Relaxed surfaces of Mo2TiV (Fm-3m)

Miller indices refer to the conventional cell with roughly a = 6.2 Å. A slab's termination, or an adsorbate's site, needn't be the most stable one. Unless it was free, the lattice is the bulk crystal's, which may come from another functional.

A (110) slab (8 Mo, 4 Ti and 4 V atoms), relaxed in RPBE:
16
Lattice="4.4332 0 0 0 6.2695 0 0 0 21.3498" pbc="T T F"
Ti 0 0 7.33
Mo 2.217 1.583 7.409
Mo 2.217 4.686 7.409
V 0 3.135 7.584
V 2.217 0 9.508
Mo 0 1.566 9.544
Mo 0 4.704 9.544
Ti 2.217 3.135 9.607
Ti 0 0 11.743
Mo 2.217 1.569 11.806
V 0 3.135 11.842
Mo 2.217 4.701 11.806
V 2.217 0 13.766
Mo 0 1.552 13.941
Mo 0 4.718 13.941
Ti 2.217 3.135 14.019

A (110) slab with CO added as an adsorbate (1 C, 16 Mo, 1 O, 8 Ti and 8 V atoms), relaxed in RPBE with the first 16 atoms held:
34
Lattice="4.4332 6.2695 0 -4.4332 6.2695 0 0 0 21.3498" pbc="T T F"
Ti 0 0 6.08
Ti 0 6.27 6.08
Mo -2.217 4.686 6.159
Mo 2.217 4.686 6.159
Mo -2.217 7.853 6.159
Mo 2.217 7.853 6.159
V 0 3.135 6.334
V 0 9.404 6.334
Mo 0 1.566 8.294
Mo 0 4.704 8.294
V -2.217 6.27 8.258
V 2.217 6.27 8.258
Mo 0 7.835 8.294
Mo 0 10.973 8.294
Ti -2.217 3.135 8.357
Ti 2.217 3.135 8.357
Ti -0.013 6.301 10.452
Ti 0.008 12.521 10.472
V -0.009 3.138 10.563
Mo -2.215 4.691 10.582
Mo 2.205 4.706 10.563
Mo -2.225 7.841 10.553
Mo 2.22 7.843 10.569
V -0.003 9.397 10.642
V -2.276 6.28 12.501
V 2.261 6.289 12.496
Mo 0.011 1.571 12.716
Mo -0.063 7.748 12.703
Mo -0.018 10.975 12.692
Ti 2.188 3.171 12.82
Mo -0.001 4.813 12.771
Ti 2.165 9.38 12.916
C -0.301 3.328 14.025
O -1.044 2.449 14.631

A (110) slab with CO added as an adsorbate (1 C, 16 Mo, 1 O, 8 Ti and 8 V atoms), relaxed in RPBE with the first 16 atoms held:
34
Lattice="4.4332 6.2695 0 -4.4332 6.2695 0 0 0 21.3498" pbc="T T F"
Ti 0 0 6.08
Ti 0 6.27 6.08
Mo -2.217 4.686 6.159
Mo 2.217 4.686 6.159
Mo -2.217 7.853 6.159
Mo 2.217 7.853 6.159
V 0 3.135 6.334
V 0 9.404 6.334
Mo 0 1.566 8.294
Mo 0 4.704 8.294
V -2.217 6.27 8.258
V 2.217 6.27 8.258
Mo 0 7.835 8.294
Mo 0 10.973 8.294
Ti -2.217 3.135 8.357
Ti 2.217 3.135 8.357
Ti -0.001 6.31 10.456
Ti 0 12.496 10.459
V 0 3.115 10.561
Mo -2.185 4.692 10.568
Mo 2.184 4.692 10.568
Mo -2.226 7.845 10.571
Mo 2.225 7.844 10.571
V -0.002 9.42 10.638
V -2.122 6.241 12.502
V 2.12 6.242 12.501
Mo -0.004 7.839 12.702
Mo -0.002 11.071 12.703
Mo -0.004 1.465 12.789
Mo -0.003 4.737 12.813
Ti -2.208 9.382 12.827
Ti 2.204 9.38 12.823
C 0.005 2.91 14.117
O 0.028 3.9 14.903
